Relaxed point defects in YAl3C3 (P63/mmc)

Each is one defect in a periodic cell, named by the atoms that it adds and removes. Nearby atoms may have rearranged, and its site needn't be the most stable one. Unless it was free, the lattice is the bulk crystal's, which may come from another functional.

One C vacancy (Al54C53Y18, charge +2), loosely relaxed in r2SCAN+rVV10:
125
Lattice="10.2497 0 0 5.1248 8.8765 0 0 0 17.2502" pbc="T T T"
Y 3.43 0 0.01
Y 5.125 2.948 0.011
Y 1.719 2.965 0.008
Y 10.255 5.929 0.01
Y 13.658 5.922 0.009
Y 11.953 8.874 0.015
C 1.702 0.98 1.603
C 5.119 0.977 1.621
C 8.54 0.983 1.595
C 6.834 3.942 1.618
C 10.243 3.941 1.597
C 5.123 6.904 1.606
C 8.536 6.898 1.576
C 11.949 6.899 1.614
C 3.408 3.939 1.661
Al 3.414 1.948 2.307
Al 6.834 1.962 2.308
Al 10.24 1.968 2.302
Al 5.135 4.94 2.3
Al 8.54 4.943 2.306
Al 11.935 4.94 2.307
Al 6.84 7.876 2.305
Al 10.235 7.878 2.316
Al 13.661 7.89 2.31
Al 3.409 3.938 4.152
Al 6.83 3.938 4.237
Al 1.7 0.981 4.262
Al 5.12 0.979 4.275
Al 8.538 0.982 4.295
C 3.407 1.966 4.303
C 6.827 1.965 4.303
C 10.242 1.965 4.299
Al 10.244 3.937 4.278
C 5.116 4.923 4.306
C 8.534 4.923 4.303
C 11.95 4.922 4.303
Al 5.119 6.9 4.265
Al 11.951 6.899 4.29
C 6.825 7.883 4.302
C 10.243 7.883 4.307
C 13.66 7.884 4.304
Al 8.538 6.9 4.367
Al 3.426 1.972 6.288
Al 6.813 1.965 6.293
Al 10.247 1.967 6.292
Al 5.114 4.921 6.298
Al 8.531 4.929 6.292
Al 11.967 4.937 6.289
Al 6.83 7.884 6.292
Al 10.258 7.896 6.298
Al 13.651 7.877 6.295
C 1.696 0.986 7.026
C 5.121 0.985 7.016
C 8.538 0.983 7.014
C 6.826 3.932 7.046
C 10.246 3.931 7.022
C 5.114 6.902 7.036
C 8.537 6.9 6.974
C 11.957 6.899 7.009
C 3.409 3.936 7.082
Y 1.752 2.986 8.531
Y 8.509 2.993 8.539
Y 5.135 8.834 8.543
Y 3.422 0.001 8.597
Y 6.84 0.005 8.611
Y 5.132 2.965 8.627
Y 3.424 5.92 8.63
Y 6.841 5.921 8.637
Y 10.252 5.923 8.597
C 3.406 1.969 10.212
C 6.845 1.978 10.239
C 8.546 4.931 10.158
C 11.948 4.926 10.201
C 6.831 7.893 10.16
C 13.676 7.894 10.226
C 5.129 4.935 10.331
C 10.248 7.889 10.292
Al 1.879 0.873 11
Al 8.427 0.915 10.979
Al 5.12 0.999 10.952
Al 3.362 3.917 10.953
Al 6.897 3.935 10.95
Al 10.239 4.164 11.006
Al 8.517 6.891 10.956
Al 11.97 6.893 10.953
Al 5.143 6.966 10.951
Al 5.13 4.935 12.701
Al 10.252 7.892 12.81
C 1.72 0.986 12.946
C 5.133 0.989 12.945
C 8.549 0.992 12.942
C 3.429 3.954 12.944
C 6.835 3.955 12.944
C 10.254 3.959 12.947
C 5.133 6.903 12.945
C 8.547 6.909 12.946
C 11.963 6.911 12.946
Al 6.829 1.988 12.977
Al 13.676 7.88 13.005
Al 3.435 1.988 13.054
Al 10.256 1.977 13.092
Al 11.981 4.941 13.08
Al 8.525 4.94 13.168
Al 6.831 7.874 13.156
Al 5.142 0.958 14.941
Al 8.525 0.982 14.946
Al 6.773 3.949 14.936
Al 3.467 3.97 14.939
Al 5.103 6.848 14.936
Al 8.596 6.939 14.945
Al 11.937 6.937 14.942
Al 1.725 1.001 14.954
Al 10.268 3.95 14.956
C 3.428 1.979 15.608
C 6.832 1.975 15.637
C 10.255 1.976 15.585
C 8.543 4.936 15.558
C 11.969 4.938 15.596
C 6.838 7.89 15.564
C 13.666 7.89 15.627
C 5.124 4.93 15.735
C 10.259 7.898 15.698
Y 8.534 2.96 17.244
Y 6.839 5.919 17.237
Y 5.122 8.87 17.243

One C vacancy (Al54C53Y18, charge +3, atomic moments summing to 0.4 μB), loosely relaxed in r2SCAN+rVV10:
125
Lattice="10.2497 0 0 5.1248 8.8765 0 0 0 17.2502" pbc="T T T"
Y 1.716 2.965 0.008
Y 5.129 2.956 0.014
Y 8.538 2.967 0.005
Y 6.842 5.921 0
Y 10.251 5.929 0.018
Y 13.664 5.922 0.012
Y 5.128 8.871 0.004
Y 8.553 8.873 0.018
Y 11.952 8.874 0.022
C 1.7 0.981 1.59
C 5.12 0.979 1.609
C 8.539 0.983 1.566
C 3.408 3.938 1.632
C 6.833 3.939 1.607
C 10.243 3.938 1.59
C 5.121 6.904 1.594
C 8.535 6.898 1.569
C 11.951 6.9 1.605
Al 3.411 1.953 2.302
Al 6.84 1.961 2.307
Al 10.237 1.963 2.302
Al 5.131 4.938 2.298
Al 8.539 4.945 2.306
Al 11.941 4.935 2.302
Al 6.841 7.876 2.306
Al 10.233 7.877 2.314
Al 13.664 7.896 2.308
Al 3.409 3.938 4.18
Al 6.831 3.938 4.245
Al 1.699 0.981 4.268
Al 5.12 0.979 4.266
Al 8.538 0.982 4.338
C 3.407 1.965 4.294
C 6.827 1.965 4.297
C 10.242 1.965 4.297
Al 10.243 3.936 4.269
C 5.117 4.923 4.303
C 8.535 4.923 4.299
C 11.949 4.922 4.295
Al 5.119 6.901 4.277
Al 11.951 6.9 4.278
C 6.825 7.884 4.299
C 10.243 7.883 4.299
C 13.66 7.884 4.298
Al 8.538 6.9 4.38
Al 3.429 1.969 6.277
Al 6.805 1.967 6.284
Al 10.252 1.972 6.29
Al 5.117 4.922 6.295
Al 8.533 4.928 6.286
Al 11.964 4.941 6.277
Al 6.831 7.884 6.287
Al 10.26 7.896 6.285
Al 13.647 7.868 6.286
C 1.697 0.987 7.023
C 5.119 0.986 7.005
C 8.537 0.982 6.993
C 6.831 3.933 7.037
C 10.246 3.931 7.024
C 5.117 6.906 7.027
C 8.538 6.901 6.96
C 11.955 6.897 7.001
C 3.408 3.937 7.055
Y 1.771 2.995 8.509
Y 8.496 2.992 8.521
Y 5.13 8.823 8.524
Y 3.426 0 8.573
Y 6.831 0 8.58
Y 5.126 2.971 8.622
Y 3.428 5.912 8.626
Y 6.831 5.915 8.639
Y 10.252 5.926 8.573
C 3.414 1.974 10.179
C 6.845 1.977 10.181
C 8.545 4.925 10.153
C 11.957 4.93 10.172
C 6.828 7.897 10.155
C 13.676 7.897 10.175
C 5.131 4.936 10.328
C 10.251 7.891 10.321
Al 2.012 0.814 11.038
Al 8.26 0.823 11.035
Al 5.129 1.025 10.96
Al 3.357 3.911 10.964
Al 6.9 3.911 10.963
Al 10.252 4.302 11.039
Al 8.514 6.889 10.958
Al 11.994 6.889 10.96
Al 5.127 6.98 10.963
Al 5.129 4.935 12.696
Al 10.254 7.894 12.749
C 1.723 0.986 12.942
C 5.132 0.989 12.949
C 8.544 0.989 12.945
C 3.431 3.955 12.949
C 6.833 3.955 12.95
C 10.255 3.961 12.942
C 8.549 6.91 12.945
C 11.963 6.911 12.948
C 5.131 6.902 12.951
Al 6.819 1.994 13.146
Al 10.255 1.976 13.085
Al 3.443 1.996 13.154
Al 8.517 4.943 13.177
Al 11.991 4.944 13.16
Al 6.829 7.865 13.175
Al 13.678 7.868 13.157
Al 5.131 0.924 14.946
Al 3.481 3.982 14.945
Al 6.771 3.979 14.943
Al 5.124 6.832 14.943
Al 8.606 6.943 14.945
Al 11.905 6.943 14.945
Al 1.71 0.995 14.96
Al 8.547 0.992 14.96
Al 10.256 3.943 14.96
C 3.425 1.975 15.566
C 6.832 1.973 15.568
C 10.254 1.976 15.583
C 8.542 4.939 15.553
C 11.964 4.938 15.562
C 6.84 7.888 15.556
C 13.665 7.889 15.564
C 5.126 4.932 15.744
C 10.255 7.894 15.726

One Y vacancy (Al54C54Y17, charge -3), loosely relaxed in r2SCAN+rVV10:
125
Lattice="10.2497 0 0 5.1248 8.8765 0 0 0 17.2502" pbc="T T T"
Y 8.576 2.907 0.001
Y 11.918 2.9 0.007
Y 10.255 5.925 0.038
Y 8.469 8.875 0.004
C 5.119 1.008 1.501
C 3.432 3.93 1.501
C 6.81 3.933 1.5
C 10.25 3.917 1.662
C 8.514 6.919 1.663
C 11.971 6.914 1.668
C 1.774 1.025 1.786
C 8.469 1.026 1.784
C 5.12 6.824 1.783
Al 10.245 1.874 2.245
Al 6.745 7.935 2.246
Al 13.737 7.932 2.249
Al 3.481 2.01 2.32
Al 6.759 2.013 2.319
Al 5.122 4.848 2.32
Al 8.462 4.887 2.296
Al 12.033 4.884 2.295
Al 10.243 7.979 2.293
Al 1.722 0.995 4.056
Al 8.517 0.993 4.056
Al 10.244 3.921 4.089
Al 5.119 6.88 4.053
Al 8.518 6.911 4.09
Al 11.967 6.909 4.084
C 3.426 1.978 4.319
C 6.808 1.978 4.319
C 10.241 1.96 4.291
C 5.117 4.907 4.321
C 8.536 4.928 4.291
C 11.949 4.926 4.292
C 6.819 7.889 4.291
C 10.241 7.884 4.291
C 13.661 7.887 4.295
Al 5.12 0.984 4.553
Al 3.411 3.943 4.555
Al 6.828 3.943 4.555
Al 3.346 1.933 6.304
Al 6.895 1.933 6.301
Al 10.247 1.963 6.275
Al 5.121 5.006 6.302
Al 8.602 4.966 6.3
Al 11.887 4.965 6.299
Al 10.244 7.812 6.298
Al 6.823 7.896 6.274
Al 13.668 7.892 6.274
C 5.122 0.965 6.908
C 3.397 3.954 6.908
C 6.845 3.953 6.902
C 1.698 0.981 7.075
C 8.539 0.981 7.077
C 10.243 3.959 7.076
C 5.12 6.906 7.077
C 8.549 6.891 7.076
C 11.939 6.893 7.085
Y 3.4 0.001 8.63
Y 6.848 0 8.618
Y 10.248 0.001 8.624
Y 1.7 2.944 8.632
Y 8.551 2.945 8.627
Y 5.13 2.962 8.576
Y 6.823 5.937 8.621
Y 13.676 5.937 8.615
Y 10.242 5.919 8.671
C 3.435 1.987 10.163
C 6.825 1.988 10.168
C 10.255 1.975 10.168
C 5.131 4.92 10.17
C 6.834 7.899 10.17
C 13.675 7.899 10.173
C 8.529 4.926 10.346
C 11.977 4.926 10.339
C 10.252 7.915 10.34
Al 5.131 1.068 10.949
Al 3.487 3.915 10.949
Al 6.772 3.913 10.947
Al 10.253 3.874 10.946
Al 8.478 6.947 10.944
Al 12.027 6.947 10.944
Al 1.706 0.987 10.973
Al 8.551 0.985 10.974
Al 5.126 6.916 10.971
Al 8.545 4.937 12.692
Al 11.963 4.937 12.693
Al 10.255 7.896 12.695
C 10.257 3.973 12.927
C 8.566 6.902 12.927
C 11.948 6.902 12.928
C 1.713 0.993 12.952
C 5.133 0.996 12.956
C 8.555 0.991 12.956
C 3.425 3.954 12.956
C 6.838 3.952 12.955
C 5.133 6.92 12.955
Al 3.407 1.97 13.159
Al 6.856 1.969 13.162
Al 10.255 2 13.193
Al 5.13 4.959 13.163
Al 6.857 7.886 13.191
Al 13.652 7.885 13.189
Al 10.251 4.031 14.928
Al 8.615 6.868 14.927
Al 11.893 6.869 14.927
Al 1.637 0.949 14.997
Al 5.129 0.901 14.953
Al 8.629 0.944 15.002
Al 3.341 3.994 14.953
Al 6.912 3.993 14.951
Al 5.13 7.007 15.001
C 10.253 2.056 15.462
C 6.905 7.855 15.463
C 13.6 7.853 15.461
C 3.402 1.966 15.581
C 6.859 1.961 15.584
C 5.125 4.964 15.584
C 8.562 4.948 15.746
C 11.941 4.949 15.747
C 10.256 7.873 15.746
Y 6.906 0.004 17.243
Y 5.117 2.954 17.208
Y 3.453 5.979 17.24
Y 6.801 5.976 17.246

One Al vacancy (Al53C54Y18, charge -3), loosely relaxed in r2SCAN+rVV10:
125
Lattice="10.2497 0 0 5.1248 8.8765 0 0 0 17.2502" pbc="T T T"
Y 11.911 2.938 0.215
Y 10.262 0.09 0.269
Y 8.617 2.93 0.257
C 5.119 0.983 1.491
C 8.54 6.902 1.493
C 11.95 6.9 1.49
C 1.861 0.891 1.644
C 8.372 0.886 1.642
C 6.818 3.947 1.631
C 3.424 3.951 1.619
C 10.242 4.123 1.646
C 5.118 6.89 1.631
Al 3.515 1.921 2.3
Al 6.725 1.916 2.304
Al 5.118 4.928 2.299
Al 8.533 5.05 2.308
Al 11.96 5.043 2.301
Al 6.931 7.824 2.306
Al 13.561 7.821 2.306
Al 10.244 7.888 2.315
Al 1.577 1.058 3.828
Al 8.66 1.055 3.833
Al 10.245 3.794 3.826
Al 3.394 3.932 4.223
Al 6.846 3.931 4.207
Al 5.119 6.922 4.212
C 3.388 1.952 4.28
C 6.846 1.951 4.283
C 5.117 4.925 4.293
C 8.558 4.914 4.284
C 11.927 4.915 4.28
C 6.828 7.911 4.283
C 10.241 7.884 4.303
C 13.654 7.911 4.284
C 10.242 1.967 4.394
Al 5.119 0.991 4.528
Al 8.526 6.895 4.533
Al 11.96 6.895 4.53
Al 3.31 1.962 6.271
Al 6.928 1.966 6.272
Al 10.244 1.969 6.305
Al 8.591 4.842 6.275
Al 11.897 4.843 6.271
Al 5.126 4.933 6.274
Al 10.243 7.885 6.314
Al 6.781 7.977 6.274
Al 13.708 7.977 6.274
C 5.119 0.987 6.902
C 8.531 6.898 6.899
C 11.956 6.898 6.903
C 3.394 3.93 7.016
C 6.844 3.929 7.02
C 5.118 6.922 7.016
C 1.693 0.985 7.161
C 8.543 0.988 7.159
C 10.244 3.931 7.162
Y 3.407 0.008 8.621
Y 6.841 0.008 8.608
Y 10.246 0.004 8.65
Y 5.128 2.963 8.572
Y 8.542 2.96 8.649
Y 11.955 2.956 8.646
Y 3.424 5.92 8.577
Y 6.835 5.919 8.591
Y 10.247 5.906 8.626
C 5.13 4.937 10.147
C 3.435 1.973 10.234
C 6.823 1.974 10.22
C 8.538 4.95 10.233
C 11.966 4.95 10.235
C 6.844 7.882 10.226
C 13.66 7.882 10.214
C 10.253 7.894 10.26
C 10.25 1.975 10.392
Al 5.135 1.011 10.945
Al 3.452 3.965 10.948
Al 8.529 6.904 10.948
Al 11.983 6.907 10.946
Al 1.76 0.958 10.954
Al 8.486 0.953 10.958
Al 6.805 3.957 10.953
Al 10.25 4.005 10.953
Al 5.12 6.879 10.954
Al 10.251 1.975 12.675
C 5.131 0.996 12.944
C 3.429 3.955 12.95
C 8.545 6.91 12.944
C 11.966 6.909 12.944
Al 10.254 7.895 12.929
C 1.708 0.997 12.959
C 8.553 0.996 12.961
Al 3.415 1.978 13.008
C 10.256 3.943 12.959
C 6.835 3.954 12.953
Al 8.547 4.932 13.014
Al 11.96 4.931 12.994
C 5.131 6.907 12.954
Al 6.833 7.899 13.032
Al 6.843 1.977 13.057
Al 13.672 7.9 13.078
Al 5.131 4.938 13.212
Al 5.118 0.974 14.935
Al 8.555 6.909 14.938
Al 11.94 6.903 14.936
Al 1.65 1.024 14.978
Al 8.609 1.031 14.982
Al 3.361 3.917 14.963
Al 6.898 3.92 14.97
Al 10.252 3.882 14.978
Al 5.134 6.976 14.972
C 5.128 4.936 15.545
C 3.406 1.977 15.618
C 6.839 1.973 15.592
C 8.55 4.926 15.618
C 11.955 4.923 15.623
C 6.835 7.901 15.608
C 10.248 7.889 15.602
C 13.666 7.899 15.583
C 10.252 1.976 15.8
Y 3.428 0.001 17.236
Y 6.836 0.005 17.231
Y 5.129 2.951 17.219
Y 6.844 5.927 17.229
Y 10.252 5.928 17.237
Y 13.659 5.93 17.221

One Al vacancy (Al53C54Y18, charge -2, atomic moments summing to 0.6 μB), loosely relaxed in r2SCAN+rVV10:
125
Lattice="10.2497 0 0 5.1248 8.8765 0 0 0 17.2502" pbc="T T T"
Y 10.266 0.051 0.178
Y 8.597 2.948 0.189
Y 11.905 2.932 0.205
C 5.138 0.981 1.514
C 8.539 6.905 1.499
C 11.961 6.918 1.509
C 3.427 3.951 1.603
C 6.822 3.952 1.614
C 10.242 4.116 1.65
C 5.124 6.891 1.609
C 1.851 0.894 1.652
C 8.375 0.888 1.678
Al 3.516 1.947 2.311
Al 6.722 1.973 2.327
Al 5.12 4.93 2.305
Al 8.526 5.046 2.31
Al 11.979 5.036 2.309
Al 6.918 7.817 2.31
Al 13.608 7.794 2.326
Al 10.248 7.89 2.322
Al 1.578 1.048 3.84
Al 10.24 3.795 3.83
Al 8.622 1.03 3.911
C 3.382 1.953 4.286
C 6.834 1.959 4.299
Al 3.393 3.932 4.278
Al 6.847 3.94 4.273
C 5.115 4.924 4.3
C 8.559 4.915 4.289
C 11.924 4.909 4.285
Al 5.126 6.917 4.288
C 6.829 7.909 4.289
C 10.24 7.883 4.309
C 13.654 7.895 4.299
C 10.23 1.958 4.386
Al 5.111 0.987 4.525
Al 8.528 6.895 4.528
Al 11.952 6.89 4.528
Al 3.308 1.957 6.277
Al 6.918 1.962 6.287
Al 10.24 1.968 6.315
Al 8.599 4.847 6.282
Al 11.888 4.844 6.278
Al 5.123 4.929 6.283
Al 10.24 7.884 6.317
Al 6.79 7.981 6.282
Al 13.697 7.97 6.288
C 5.115 0.985 6.909
C 8.531 6.898 6.911
C 11.952 6.896 6.909
C 3.392 3.93 7.003
C 6.843 3.931 7.01
C 5.118 6.918 7.003
C 1.695 0.986 7.166
C 8.535 0.982 7.162
C 10.243 3.933 7.169
Y 3.414 0.007 8.628
Y 6.831 0.001 8.613
Y 10.247 0.001 8.648
Y 1.711 2.96 8.648
Y 5.122 2.963 8.574
Y 8.54 2.959 8.648
Y 3.418 5.916 8.576
Y 6.834 5.92 8.587
Y 10.252 5.915 8.632
C 3.435 1.975 10.241
C 6.821 1.977 10.217
C 5.13 4.937 10.15
C 11.968 4.95 10.243
C 8.537 4.951 10.229
C 6.845 7.881 10.224
C 13.663 7.881 10.21
C 10.253 7.895 10.299
C 10.251 1.974 10.383
Al 1.757 0.956 10.949
Al 5.137 1.023 10.943
Al 8.487 0.954 10.948
Al 3.453 3.966 10.942
Al 6.809 3.959 10.946
Al 10.246 4.003 10.948
Al 5.123 6.883 10.947
Al 8.519 6.897 10.95
Al 11.995 6.904 10.944
Al 10.252 1.976 12.67
Al 10.257 7.898 12.842
C 5.132 0.997 12.942
C 3.428 3.955 12.943
C 6.838 3.956 12.946
C 5.133 6.909 12.947
C 8.549 6.912 12.948
C 11.968 6.911 12.943
C 1.708 0.998 12.952
C 8.554 0.997 12.951
Al 3.417 1.979 12.973
Al 6.844 1.979 13.037
C 10.257 3.944 12.952
Al 8.55 4.933 13.007
Al 11.962 4.932 12.961
Al 6.836 7.901 13.022
Al 13.673 7.902 13.057
Al 5.13 4.937 13.16
Al 5.113 0.975 14.928
Al 8.567 6.916 14.937
Al 11.934 6.897 14.929
Al 1.662 1.033 14.966
Al 8.607 1.032 14.965
Al 3.36 3.917 14.952
Al 6.888 3.928 14.956
Al 10.262 3.888 14.967
Al 5.135 6.957 14.957
C 3.409 1.977 15.625
C 6.846 1.977 15.597
C 5.129 4.935 15.553
C 8.555 4.93 15.62
C 11.955 4.925 15.631
C 6.837 7.906 15.614
C 13.673 7.903 15.59
C 10.261 7.901 15.653
C 10.252 1.976 15.791
Y 3.415 0 17.233
Y 5.127 2.959 17.206
Y 6.842 5.924 17.229
Y 10.25 5.918 17.243
Y 13.666 5.922 17.21
Y 11.955 8.874 17.197

One interstitial C atom (Al54C55Y18, charge +2), loosely relaxed in r2SCAN+rVV10:
127
Lattice="10.2497 0 0 5.1248 8.8765 0 0 0 17.2502" pbc="T T T"
Y 3.418 5.919 0.042
Y 6.825 5.88 0.01
Y 10.26 5.881 0.014
Y 5.155 2.964 0.091
Y 11.934 2.959 0.086
Y 11.977 8.857 0.052
Y 15.356 8.855 0.052
Y 8.541 8.694 0.255
C 3.411 3.919 1.621
C 6.823 3.916 1.571
C 10.245 3.917 1.569
C 5.107 6.87 1.589
C 11.962 6.872 1.595
C 1.696 0.953 1.713
C 5.123 0.96 1.659
C 8.532 0.964 1.717
C 8.536 6.834 1.781
Al 6.821 1.988 2.349
Al 10.235 1.995 2.344
Al 3.425 1.971 2.354
Al 8.536 4.836 2.359
Al 5.13 4.93 2.366
Al 11.939 4.929 2.365
Al 6.731 7.822 2.383
Al 10.34 7.84 2.385
Al 13.663 7.81 2.366
Al 8.533 6.874 4.121
Al 1.7 0.963 4.2
Al 8.534 0.966 4.162
Al 5.115 0.965 4.321
C 3.405 1.951 4.343
C 6.821 1.952 4.34
C 10.241 1.952 4.337
Al 3.407 3.924 4.36
C 5.112 4.91 4.352
C 8.53 4.9 4.351
C 11.946 4.909 4.351
C 6.824 7.864 4.354
C 10.238 7.865 4.353
C 13.656 7.871 4.35
Al 6.823 3.925 4.498
Al 10.24 3.923 4.5
Al 5.114 6.888 4.531
Al 11.953 6.886 4.514
Al 3.395 1.943 6.331
Al 6.845 1.924 6.325
Al 10.246 1.914 6.321
Al 5.102 4.905 6.342
Al 11.967 4.907 6.343
Al 8.537 4.981 6.337
Al 6.881 7.903 6.333
Al 10.193 7.885 6.335
Al 13.657 7.941 6.332
C 6.824 3.937 6.994
C 10.248 3.935 6.989
C 5.12 6.902 6.976
C 11.949 6.901 6.981
C 1.709 0.977 7.1
C 5.112 0.977 7.06
C 8.538 0.979 7.103
C 3.409 3.93 7.052
C 8.535 6.912 7.131
Y 0.011 0.013 8.627
Y 6.825 0.009 8.624
Y 5.13 2.96 8.624
Y 8.549 2.96 8.606
Y 11.949 2.961 8.632
Y 6.831 5.934 8.63
Y 10.255 5.93 8.638
Y 13.663 5.937 8.605
Y 3.416 0.005 8.664
C 8.544 4.937 10.132
C 13.668 7.906 10.145
C 3.42 2.006 10.273
C 6.84 1.985 10.28
C 10.248 1.984 10.297
C 5.144 4.965 10.294
C 11.943 4.967 10.296
C 6.834 7.906 10.34
C 10.253 7.904 10.341
Al 8.542 0.948 10.941
Al 1.721 1.025 10.941
Al 5.123 1.03 10.939
Al 3.421 3.981 10.885
Al 6.911 3.967 10.931
Al 10.177 3.973 10.934
Al 8.542 6.834 10.948
Al 5.068 6.976 10.934
Al 12.022 6.974 10.935
Al 5.166 4.975 12.654
Al 11.927 4.975 12.66
Al 6.854 7.898 12.709
Al 10.239 7.897 12.7
Al 6.85 2.001 12.811
Al 10.248 2 12.787
C 3.422 4.062 12.841
C 8.551 1.003 12.94
Al 3.423 2.065 12.853
C 6.844 3.969 12.929
C 10.255 3.968 12.93
C 5.14 6.936 12.932
C 8.549 6.913 12.945
C 11.959 6.938 12.935
C 1.731 1.018 12.956
C 5.122 1.017 12.951
Al 8.548 4.944 13.204
Al 13.674 7.906 13.16
Al 3.433 4.391 14.766
Al 1.51 0.818 14.901
Al 5.327 0.823 14.896
Al 8.547 1.034 14.939
Al 6.758 3.925 14.923
Al 10.329 3.918 14.925
Al 5.191 6.891 14.933
Al 11.907 6.894 14.93
Al 8.541 6.978 14.945
C 3.456 2.536 15.242
C 8.545 4.92 15.551
C 13.669 7.897 15.556
C 6.819 1.958 15.689
C 10.272 1.958 15.7
C 5.131 4.97 15.712
C 11.962 4.958 15.714
C 6.83 7.871 15.74
C 10.253 7.871 15.749
C 3.393 1.507 15.951
Y 8.541 2.949 17.238

One interstitial C atom (Al54C55Y18, charge +4), loosely relaxed in r2SCAN+rVV10:
127
Lattice="10.2497 0 0 5.1248 8.8765 0 0 0 17.2502" pbc="T T T"
Y 10.246 5.918 0.035
C 1.349 0.777 1.594
C 8.946 0.753 1.571
C 5.117 0.982 1.601
C 3.41 3.937 1.594
C 6.836 3.945 1.581
C 10.246 3.961 1.574
C 8.554 6.891 1.58
C 11.941 6.893 1.595
C 5.127 7.379 1.569
C 0.026 0.021 1.72
Al 3.559 2.056 2.409
Al 6.637 2.088 2.421
Al 10.248 2.148 2.407
Al 5.126 4.689 2.423
Al 8.548 4.933 2.37
Al 11.945 4.933 2.366
Al 6.982 7.801 2.406
Al 13.531 7.81 2.393
Al 10.246 7.873 2.367
C 3.401 1.961 4.337
C 6.826 1.964 4.338
C 5.117 4.923 4.338
C 10.24 1.988 4.357
C 8.541 4.928 4.362
C 11.944 4.928 4.359
C 6.843 7.87 4.357
C 10.243 7.875 4.36
C 13.645 7.874 4.351
Al 1.689 0.973 4.504
Al 5.115 0.954 4.511
Al 8.547 0.976 4.501
Al 3.385 3.949 4.525
Al 10.245 3.963 4.527
Al 5.121 6.909 4.497
Al 8.556 6.888 4.521
Al 11.937 6.889 4.486
Al 6.854 3.954 4.562
Al 3.408 1.962 6.344
Al 6.83 1.956 6.346
Al 10.245 1.98 6.348
Al 5.113 4.934 6.346
Al 6.839 7.878 6.348
Al 13.649 7.877 6.344
Al 8.551 4.936 6.366
Al 11.948 4.939 6.361
Al 10.252 7.877 6.361
C 1.708 0.984 6.959
C 5.121 0.988 6.971
C 8.533 0.985 6.961
C 3.417 3.939 6.965
C 6.826 3.939 6.953
C 10.248 3.948 7
C 5.121 6.894 6.964
C 8.544 6.899 7.005
C 11.953 6.899 7.014
Y 8.543 2.948 8.639
Y 5.117 2.955 8.639
Y 11.954 2.954 8.642
Y 6.825 5.919 8.639
Y 13.661 5.919 8.643
Y 8.536 8.874 8.644
Y 11.961 8.867 8.644
Y 15.37 8.873 8.609
Y 10.253 5.914 8.676
C 10.256 1.97 10.135
C 6.833 7.899 10.134
C 13.678 7.898 10.133
C 8.548 4.936 10.232
C 11.963 4.934 10.24
C 10.254 7.894 10.238
C 3.418 1.975 10.255
C 6.842 1.976 10.261
C 5.131 4.938 10.265
Al 1.666 0.962 10.92
Al 5.127 0.972 10.908
Al 8.596 0.958 10.92
Al 10.252 3.904 10.934
Al 3.404 3.955 10.909
Al 6.858 3.959 10.907
Al 8.505 6.927 10.934
Al 12.002 6.93 10.936
Al 5.128 6.968 10.921
Al 3.431 1.982 12.729
Al 6.832 1.982 12.71
Al 5.131 4.928 12.705
Al 8.547 4.936 12.831
Al 11.965 4.936 12.82
Al 10.256 7.896 12.817
C 1.725 0.998 12.889
C 5.134 0.995 12.903
C 8.542 0.999 12.889
C 3.427 3.952 12.905
C 6.84 3.951 12.904
C 10.259 3.958 12.915
C 5.134 6.901 12.891
C 8.555 6.909 12.915
C 11.962 6.909 12.915
Al 10.256 1.979 13.091
Al 6.841 7.895 13.093
Al 13.671 7.895 13.109
Al 1.848 1.069 14.842
Al 8.406 1.078 14.838
Al 5.135 6.74 14.838
Al 5.13 0.993 14.893
Al 3.425 3.946 14.894
Al 6.833 3.945 14.894
Al 10.254 4.023 14.905
Al 8.611 6.87 14.904
Al 11.901 6.871 14.905
C 10.258 2.014 15.475
C 6.873 7.879 15.474
C 13.642 7.878 15.464
C 3.436 1.983 15.688
C 6.826 1.982 15.697
C 5.129 4.922 15.701
C 8.541 4.933 15.677
C 11.972 4.936 15.687
C 10.259 7.902 15.685
Y 15.366 8.868 16.675
Y 5.121 2.952 17.18
Y 8.551 2.971 17.224
Y 11.937 2.966 17.22
Y 6.852 5.918 17.223
Y 13.65 5.918 17.218
Y 8.542 8.85 17.219
Y 11.95 8.861 17.219
